Relaxed structures from a DFT study of B on Si's site at the Lomer edge dislocation in Si (Fd-3m)

They can include metastable forms and reference structures, such as a clean host or a free molecule. Learned potentials proposed many of the starting structures, and made any amorphous part.

The defect in the dipole's cell (BSi559, charge -1), relaxed in r2SCAN:
560
Lattice="19.118 -19.3038 -1.9265 19.1181 19.3038 1.9234 0 0 15.3992" pbc="T T T"
Si 19.146 -17.236 -0.001
Si 21.184 -15.867 -0.002
Si 17.318 -15.843 -0.002
Si 15.889 -11.702 -0.001
Si 19.623 -11.742 -0.002
Si 23.465 -11.733 -0.002
Si 12.123 -11.576 -0.001
Si 25.445 -10.368 -0.002
Si 10.2 -10.3 -0.001
Si 14.047 -10.31 -0.001
Si 17.771 -10.33 -0.001
Si 21.546 -10.348 -0.002
Si 8.275 -6.477 0
Si 12.114 -6.476 -0.001
Si 15.824 -6.314 -0.001
Si 19.528 -6.199 -0.002
Si 23.397 -6.164 -0.002
Si 27.352 -6.03 -0.002
Si 31.274 -6.029 -0.002
Si 10.194 -5.24 -0.001
Si 6.492 -5.026 0
Si 13.897 -5.026 -0.001
Si 17.576 -4.819 -0.001
Si 21.392 -4.809 -0.001
Si 25.289 -4.735 -0.002
Si 33.334 -4.729 -0.001
Si 29.313 -4.564 -0.001
Si 9.001 -1.244 -0.001
Si 11.384 -1.245 0
Si 5.404 -0.764 0.001
Si 14.979 -0.766 -0.001
Si 1.529 -0.702 0.002
Si 18.855 -0.709 -0.001
Si 22.737 -0.663 -0.001
Si 35.877 -0.628 0.016
Si 26.699 -0.527 0.001
Si 31.962 -0.51 0.003
Si 18.836 -18.587 1.92
Si 17.563 -14.482 1.912
Si 21.383 -14.496 1.921
Si 15.758 -13.052 1.894
Si 19.517 -13.109 1.923
Si 23.387 -13.137 1.922
Si 10.197 -9.02 1.923
Si 14.048 -9.019 1.92
Si 17.777 -8.993 1.922
Si 21.549 -8.956 1.922
Si 25.448 -8.932 1.923
Si 29.312 -8.923 1.923
Si 8.266 -7.752 1.925
Si 12.127 -7.752 1.923
Si 15.889 -7.629 1.923
Si 19.621 -7.568 1.924
Si 23.467 -7.568 1.923
Si 27.374 -7.48 1.923
Si 10.193 -3.994 1.924
Si 6.582 -3.723 1.925
Si 13.805 -3.724 1.924
Si 17.39 -3.461 1.923
Si 21.218 -3.436 1.923
Si 25.17 -3.335 1.923
Si 33.457 -3.328 1.923
Si 29.321 -3.1 1.923
Si 8.505 -2.479 1.924
Si 11.882 -2.479 1.924
Si 4.984 -2.1 1.925
Si 15.402 -2.1 1.923
Si 19.2 -2.055 1.924
Si 23.06 -2.02 1.923
Si 35.564 -2.008 1.922
Si 27.068 -1.889 1.923
Si 31.57 -1.87 1.923
Si 7.929 1.896 1.924
Si 12.449 1.895 1.924
Si 3.915 2.025 1.925
Si 16.455 2.021 1.924
Si 20.319 2.056 1.924
Si 24.126 2.104 1.924
Si 34.307 2.292 1.922
Si 27.655 2.493 1.922
Si 31.195 2.649 1.923
Si 10.189 3.111 1.924
Si 6.03 3.343 1.924
Si 14.345 3.342 1.924
Si 18.297 3.437 1.924
Si 22.131 3.461 1.924
Si 25.725 3.727 1.923
B 32.907 3.714 1.923
Si 29.354 3.993 1.923
Si 8.255 7.485 1.924
Si 12.13 7.485 1.924
Si 16.037 7.572 1.924
Si 19.88 7.565 1.924
Si 23.614 7.625 1.923
Si 27.38 7.749 1.923
Si 10.192 8.929 1.924
Si 14.057 8.938 1.924
Si 17.955 8.959 1.924
Si 21.724 8.987 1.923
Si 25.457 9.012 1.923
Si 23.679 12.996 1.923
Si 16.107 13.145 1.925
Si 19.971 13.114 1.924
Si 18.108 14.506 1.925
Si 21.926 14.49 1.924
Si 32.998 4.862 3.614
Si 19.186 -17.244 3.846
Si 21.207 -15.866 3.846
Si 17.375 -15.839 3.839
Si 15.867 -11.72 3.818
Si 19.621 -11.743 3.845
Si 23.463 -11.734 3.846
Si 12.146 -11.598 3.82
Si 25.444 -10.369 3.847
Si 14.047 -10.304 3.845
Si 17.758 -10.346 3.835
Si 21.544 -10.348 3.847
Si 8.274 -6.476 3.85
Si 12.114 -6.476 3.848
Si 15.824 -6.315 3.847
Si 19.528 -6.199 3.848
Si 23.397 -6.165 3.847
Si 27.352 -6.03 3.847
Si 31.274 -6.029 3.848
Si 10.194 -5.241 3.849
Si 13.897 -5.026 3.849
Si 17.576 -4.819 3.848
Si 21.392 -4.809 3.848
Si 25.289 -4.735 3.847
Si 33.334 -4.729 3.846
Si 29.313 -4.564 3.847
Si 9.001 -1.244 3.849
Si 11.384 -1.246 3.85
Si 5.405 -0.765 3.85
Si 14.979 -0.766 3.849
Si 1.529 -0.702 3.848
Si 18.855 -0.71 3.849
Si 22.736 -0.664 3.848
Si 35.878 -0.628 3.828
Si 26.698 -0.528 3.844
Si 31.962 -0.51 3.842
Si 7.541 0.543 3.849
Si 12.842 0.543 3.849
Si 3.596 0.668 3.849
Si 16.788 0.667 3.849
Si 20.666 0.71 3.848
Si 24.549 0.768 3.848
Si 34.077 0.821 3.805
Si 28.17 1.259 3.833
Si 30.559 1.322 3.788
Si 10.192 4.573 3.849
Si 6.163 4.742 3.849
Si 14.219 4.741 3.849
Si 18.114 4.808 3.849
Si 21.933 4.818 3.848
Si 25.614 5.026 3.847
Si 29.319 5.25 3.84
Si 8.228 6.036 3.849
Si 12.155 6.036 3.849
Si 16.111 6.168 3.849
Si 19.979 6.196 3.848
Si 23.685 6.311 3.848
Si 31.285 6.412 3.819
Si 27.395 6.475 3.848
Si 21.722 10.324 3.848
Si 25.456 10.295 3.848
Si 14.057 10.374 3.849
Si 17.954 10.351 3.849
Si 16.036 11.74 3.849
Si 19.877 11.746 3.849
Si 23.613 11.683 3.848
Si 12.13 11.826 3.849
Si 22.113 15.847 3.849
Si 18.284 15.878 3.849
Si 20.304 17.255 3.848
Si 6.492 -5.025 3.85
Si 32.927 3.75 5.69
Si 18.843 -18.587 5.772
Si 17.571 -14.488 5.768
Si 21.389 -14.496 5.772
Si 19.523 -13.109 5.772
Si 23.391 -13.136 5.772
Si 15.816 -12.996 5.768
Si 10.204 -9.033 5.764
Si 14.048 -9.019 5.769
Si 17.771 -9.003 5.763
Si 21.548 -8.957 5.772
Si 25.447 -8.933 5.772
Si 29.311 -8.923 5.772
Si 8.273 -7.76 5.77
Si 12.127 -7.753 5.772
Si 15.89 -7.63 5.771
Si 19.616 -7.574 5.768
Si 23.466 -7.568 5.772
Si 27.374 -7.48 5.772
Si 10.193 -3.995 5.774
Si 6.583 -3.724 5.776
Si 13.805 -3.726 5.774
Si 17.389 -3.463 5.773
Si 21.216 -3.438 5.773
Si 25.168 -3.335 5.771
Si 33.455 -3.324 5.767
Si 29.316 -3.101 5.772
Si 8.505 -2.479 5.774
Si 11.882 -2.481 5.774
Si 4.985 -2.101 5.775
Si 15.401 -2.101 5.774
Si 19.198 -2.055 5.773
Si 23.058 -2.021 5.773
Si 35.555 -1.992 5.757
Si 27.064 -1.887 5.769
Si 31.561 -1.872 5.762
Si 7.935 1.895 5.774
Si 12.449 1.895 5.774
Si 3.931 2.023 5.774
Si 16.453 2.021 5.774
Si 20.314 2.055 5.773
Si 24.115 2.101 5.772
Si 34.502 2.106 5.763
Si 27.642 2.479 5.761
Si 31.019 2.485 5.764
Si 10.192 3.11 5.774
Si 6.039 3.343 5.774
Si 14.345 3.342 5.774
Si 18.294 3.437 5.774
Si 22.125 3.461 5.773
Si 25.715 3.72 5.769
Si 29.325 3.998 5.764
Si 8.255 7.485 5.774
Si 12.13 7.485 5.774
Si 16.037 7.572 5.774
Si 19.881 7.565 5.773
Si 23.616 7.625 5.773
Si 27.383 7.748 5.772
Si 10.192 8.929 5.774
Si 14.057 8.937 5.774
Si 17.956 8.959 5.774
Si 21.726 8.986 5.773
Si 25.46 9.011 5.774
Si 29.333 8.985 5.759
Si 23.679 12.996 5.773
Si 16.107 13.145 5.774
Si 19.972 13.114 5.774
Si 18.108 14.506 5.773
Si 21.926 14.49 5.774
Si 19.191 -17.246 7.698
Si 21.21 -15.866 7.698
Si 17.383 -15.838 7.698
Si 15.887 -11.69 7.699
Si 19.623 -11.743 7.698
Si 23.465 -11.733 7.697
Si 12.132 -11.567 7.699
Si 25.445 -10.368 7.697
Si 10.202 -10.3 7.699
Si 14.049 -10.296 7.699
Si 17.774 -10.326 7.698
Si 21.546 -10.348 7.697
Si 8.28 -6.487 7.699
Si 12.114 -6.48 7.699
Si 15.824 -6.318 7.698
Si 19.523 -6.207 7.698
Si 23.396 -6.165 7.697
Si 27.351 -6.031 7.697
Si 31.274 -6.028 7.696
Si 10.195 -5.242 7.699
Si 6.497 -5.032 7.699
Si 13.897 -5.029 7.699
Si 17.575 -4.822 7.698
Si 21.388 -4.814 7.697
Si 25.288 -4.735 7.696
Si 33.334 -4.727 7.693
Si 29.312 -4.565 7.696
Si 9.002 -1.245 7.699
Si 11.384 -1.246 7.699
Si 5.407 -0.765 7.699
Si 14.978 -0.767 7.698
Si 1.533 -0.705 7.699
Si 18.851 -0.71 7.698
Si 22.727 -0.666 7.698
Si 35.895 -0.656 7.695
Si 26.673 -0.538 7.696
Si 31.96 -0.536 7.696
Si 7.543 0.544 7.699
Si 12.842 0.543 7.699
Si 3.599 0.669 7.699
Si 16.785 0.667 7.698
Si 20.66 0.71 7.698
Si 24.535 0.767 7.697
Si 34.091 0.78 7.693
Si 28.13 1.252 7.693
Si 30.511 1.258 7.692
Si 10.193 4.573 7.699
Si 6.166 4.741 7.699
Si 14.219 4.741 7.699
Si 18.114 4.809 7.698
Si 21.932 4.818 7.698
Si 25.615 5.022 7.695
Si 33.016 5.01 7.663
Si 29.319 5.238 7.693
Si 8.229 6.036 7.699
Si 12.156 6.037 7.699
Si 16.111 6.169 7.699
Si 19.979 6.197 7.699
Si 23.686 6.31 7.697
Si 27.398 6.472 7.696
Si 31.242 6.468 7.692
Si 21.724 10.323 7.698
Si 25.458 10.294 7.698
Si 14.057 10.374 7.699
Si 17.954 10.351 7.699
Si 16.036 11.74 7.698
Si 19.878 11.745 7.698
Si 23.614 11.683 7.698
Si 12.13 11.826 7.699
Si 22.111 15.848 7.698
Si 18.277 15.887 7.692
Si 20.303 17.257 7.696
Si 18.843 -18.587 9.625
Si 17.571 -14.488 9.628
Si 21.389 -14.496 9.624
Si 19.523 -13.109 9.624
Si 23.391 -13.136 9.623
Si 15.816 -12.996 9.63
Si 10.204 -9.032 9.634
Si 14.048 -9.019 9.628
Si 17.771 -9.002 9.634
Si 21.548 -8.956 9.623
Si 25.447 -8.932 9.623
Si 29.312 -8.922 9.622
Si 8.272 -7.76 9.629
Si 12.126 -7.753 9.626
Si 15.89 -7.63 9.626
Si 19.616 -7.574 9.627
Si 23.466 -7.568 9.622
Si 27.374 -7.48 9.622
Si 10.193 -3.995 9.623
Si 6.583 -3.725 9.622
Si 13.804 -3.726 9.623
Si 17.388 -3.463 9.622
Si 21.215 -3.439 9.621
Si 25.165 -3.338 9.622
Si 33.46 -3.334 9.622
Si 29.315 -3.105 9.622
Si 8.505 -2.479 9.623
Si 11.882 -2.481 9.624
Si 4.986 -2.101 9.623
Si 15.401 -2.101 9.623
Si 19.197 -2.055 9.623
Si 23.056 -2.021 9.622
Si 35.564 -2.01 9.622
Si 27.06 -1.889 9.622
Si 31.566 -1.885 9.622
Si 7.936 1.895 9.624
Si 12.449 1.894 9.624
Si 3.933 2.022 9.624
Si 16.452 2.021 9.623
Si 20.312 2.055 9.623
Si 24.111 2.1 9.623
Si 34.514 2.104 9.621
Si 27.631 2.48 9.622
Si 31.005 2.482 9.623
Si 10.192 3.111 9.624
Si 6.04 3.343 9.624
Si 14.344 3.342 9.624
Si 18.293 3.437 9.624
Si 22.122 3.461 9.623
Si 25.708 3.723 9.623
Si 32.924 3.732 9.623
Si 29.317 3.998 9.622
Si 8.255 7.485 9.624
Si 12.13 7.486 9.624
Si 16.038 7.572 9.624
Si 19.88 7.565 9.624
Si 23.616 7.623 9.623
Si 27.384 7.745 9.623
Si 10.193 8.93 9.624
Si 14.057 8.938 9.624
Si 17.956 8.96 9.624
Si 21.726 8.987 9.624
Si 25.46 9.009 9.623
Si 23.679 12.996 9.622
Si 16.107 13.146 9.622
Si 19.969 13.118 9.621
Si 18.106 14.511 9.618
Si 21.926 14.491 9.622
Si 21.207 -15.867 11.549
Si 23.463 -11.734 11.548
Si 25.444 -10.369 11.548
Si 21.544 -10.347 11.548
Si 8.274 -6.476 11.549
Si 12.114 -6.476 11.55
Si 15.824 -6.315 11.55
Si 19.528 -6.199 11.548
Si 23.397 -6.164 11.548
Si 27.351 -6.031 11.548
Si 31.274 -6.028 11.548
Si 10.194 -5.241 11.549
Si 6.491 -5.025 11.548
Si 13.897 -5.026 11.549
Si 17.576 -4.819 11.548
Si 21.392 -4.808 11.548
Si 25.289 -4.735 11.548
Si 29.312 -4.565 11.549
Si 9.002 -1.245 11.548
Si 11.384 -1.246 11.549
Si 5.407 -0.766 11.549
Si 14.977 -0.767 11.548
Si 18.851 -0.71 11.548
Si 22.726 -0.667 11.548
Si 35.895 -0.657 11.549
Si 26.673 -0.538 11.549
Si 31.96 -0.536 11.548
Si 7.543 0.544 11.549
Si 12.842 0.543 11.548
Si 3.6 0.668 11.549
Si 16.785 0.667 11.548
Si 20.66 0.71 11.548
Si 24.535 0.767 11.548
Si 34.091 0.779 11.55
Si 10.193 4.573 11.549
Si 6.166 4.741 11.549
Si 14.219 4.741 11.549
Si 18.114 4.809 11.549
Si 21.932 4.818 11.549
Si 8.229 6.036 11.549
Si 12.156 6.037 11.549
Si 16.111 6.169 11.549
Si 19.979 6.197 11.549
Si 23.686 6.31 11.549
Si 27.398 6.472 11.549
Si 21.721 10.326 11.548
Si 25.457 10.295 11.547
Si 14.057 10.375 11.549
Si 17.953 10.354 11.549
Si 16.035 11.743 11.549
Si 23.614 11.684 11.547
Si 12.13 11.827 11.549
Si 19.875 11.751 11.548
Si 22.113 15.847 11.548
Si 18.285 15.876 11.548
Si 20.305 17.256 11.548
Si 19.186 -17.244 11.551
Si 17.376 -15.839 11.556
Si 15.867 -11.72 11.579
Si 19.621 -11.743 11.55
Si 12.146 -11.598 11.578
Si 14.047 -10.304 11.552
Si 17.758 -10.346 11.561
Si 33.334 -4.727 11.552
Si 1.533 -0.705 11.55
Si 28.13 1.252 11.551
Si 30.511 1.258 11.554
Si 25.616 5.022 11.55
Si 33.016 5.01 11.582
Si 29.319 5.238 11.552
Si 31.242 6.468 11.552
Si 18.836 -18.587 13.477
Si 17.563 -14.482 13.484
Si 21.383 -14.496 13.474
Si 15.758 -13.053 13.504
Si 19.518 -13.109 13.473
Si 23.387 -13.137 13.473
Si 10.197 -9.02 13.474
Si 14.048 -9.019 13.477
Si 17.777 -8.993 13.475
Si 21.549 -8.956 13.472
Si 25.448 -8.932 13.472
Si 29.312 -8.923 13.472
Si 8.266 -7.752 13.473
Si 12.127 -7.752 13.474
Si 15.889 -7.629 13.474
Si 19.621 -7.568 13.472
Si 23.467 -7.568 13.472
Si 27.374 -7.479 13.472
Si 10.193 -3.994 13.474
Si 6.582 -3.723 13.474
Si 13.805 -3.724 13.474
Si 17.389 -3.462 13.473
Si 21.217 -3.436 13.473
Si 25.168 -3.335 13.474
Si 33.455 -3.324 13.478
Si 29.316 -3.101 13.473
Si 8.504 -2.478 13.474
Si 11.882 -2.48 13.474
Si 4.984 -2.099 13.475
Si 15.401 -2.1 13.473
Si 19.199 -2.054 13.473
Si 23.058 -2.02 13.473
Si 35.555 -1.991 13.487
Si 27.064 -1.887 13.476
Si 31.561 -1.872 13.483
Si 7.935 1.895 13.474
Si 12.449 1.894 13.474
Si 3.931 2.022 13.475
Si 16.453 2.021 13.473
Si 20.314 2.055 13.473
Si 24.115 2.1 13.474
Si 34.502 2.106 13.479
Si 27.642 2.479 13.483
Si 31.019 2.485 13.482
Si 10.192 3.11 13.474
Si 6.039 3.343 13.474
Si 14.345 3.342 13.474
Si 18.294 3.437 13.474
Si 22.125 3.461 13.474
Si 25.715 3.72 13.476
Si 29.325 3.998 13.481
Si 8.255 7.485 13.474
Si 12.13 7.486 13.474
Si 16.037 7.572 13.474
Si 19.88 7.566 13.473
Si 23.615 7.625 13.472
Si 27.383 7.748 13.473
Si 10.192 8.929 13.474
Si 14.057 8.938 13.474
Si 17.955 8.96 13.473
Si 21.725 8.988 13.472
Si 25.46 9.011 13.472
Si 29.333 8.985 13.485
Si 23.678 12.997 13.472
Si 16.106 13.146 13.476
Si 19.969 13.118 13.476
Si 18.105 14.512 13.479
Si 21.925 14.491 13.474
Si 32.927 3.75 13.555
Si 7.541 0.544 15.399
Si 12.842 0.544 15.399
Si 3.596 0.669 15.4
Si 16.788 0.667 15.398
Si 20.666 0.711 15.398
Si 24.55 0.768 15.399
Si 34.076 0.821 15.438
Si 28.171 1.259 15.411
Si 10.192 4.573 15.399
Si 6.164 4.741 15.399
Si 14.219 4.741 15.399
Si 18.114 4.808 15.398
Si 21.933 4.818 15.398
Si 25.614 5.026 15.398
Si 29.319 5.25 15.405
Si 8.228 6.036 15.399
Si 12.155 6.036 15.399
Si 16.111 6.169 15.399
Si 19.979 6.197 15.398
Si 23.685 6.312 15.397
Si 31.285 6.411 15.424
Si 27.395 6.475 15.397
Si 21.722 10.324 15.397
Si 25.456 10.295 15.397
Si 14.057 10.374 15.399
Si 17.954 10.352 15.399
Si 16.036 11.74 15.399
Si 19.877 11.746 15.398
Si 23.613 11.683 15.397
Si 12.13 11.826 15.399
Si 22.111 15.848 15.399
Si 18.277 15.887 15.406
Si 20.302 17.257 15.4
Si 30.559 1.322 15.458
Si 32.998 4.861 15.632
